Relaxed surfaces of ZnS (Pnma)

Miller indices refer to the conventional cell with roughly a = 6.3 Å, b = 3.9 Å, c = 6.7 Å. A slab's termination, or an adsorbate's site, needn't be the most stable one. Unless it was free, the lattice is the bulk crystal's, which may come from another functional.

A (100) slab (8 S and 8 Zn atoms), relaxed in r2SCAN+D4:
16
Lattice="3.927 0 0 0 6.6461 0 0 0 24.5787" pbc="T T F"
S 2.945 6.046 7.4
Zn 0.982 0.415 7.844
S 0.982 2.713 7.784
Zn 2.945 3.929 8.175
Zn 0.982 2.654 10.188
S 2.945 3.749 10.685
S 0.982 0.422 10.821
Zn 2.945 5.923 11.303
Zn 0.982 0.723 13.276
S 2.945 6.224 13.757
S 0.982 2.897 13.894
Zn 2.945 3.992 14.391
Zn 0.982 2.717 16.404
Zn 2.945 6.231 16.735
S 2.945 3.933 16.795
S 0.982 0.6 17.179

A (001) slab (12 S and 12 Zn atoms), relaxed in r2SCAN+D4:
24
Lattice="3.927 0 0 0 6.2944 0 0 0 31.9655" pbc="T T F"
S 2.945 1.353 7.074
Zn 2.945 5.558 7.774
Zn 0.982 1.989 8.094
S 0.982 4.427 8.115
S 0.982 1.559 10.445
Zn 0.982 4.051 10.402
S 2.945 4.489 11.505
Zn 2.945 2.02 11.605
Zn 2.945 5.237 13.661
S 2.945 1.358 13.803
S 0.982 4.807 14.821
Zn 0.982 0.938 14.98
Zn 0.982 4.086 16.986
S 0.982 1.66 17.144
S 2.945 4.505 18.163
Zn 2.945 2.09 18.305
Zn 2.945 5.167 20.36
S 2.945 1.342 20.461
S 0.982 4.706 21.521
Zn 0.982 0.904 21.563
S 0.982 1.279 23.851
Zn 0.982 5.136 23.871
Zn 2.945 2.411 24.192
S 2.945 4.5 24.891
